Relaxed crystal structures

InSnS3 (R-3), relaxed in r2SCAN+rVV10:
{"group": "R-3", "cell": {"a": 6.519, "c": 19.267}, "sites": [["In", "6c", 0, 0, 0.1647], ["Sn", "6c", 0, 0, 0.4303], ["S", "18f", 0.0053, 0.3716, 0.4121]]}
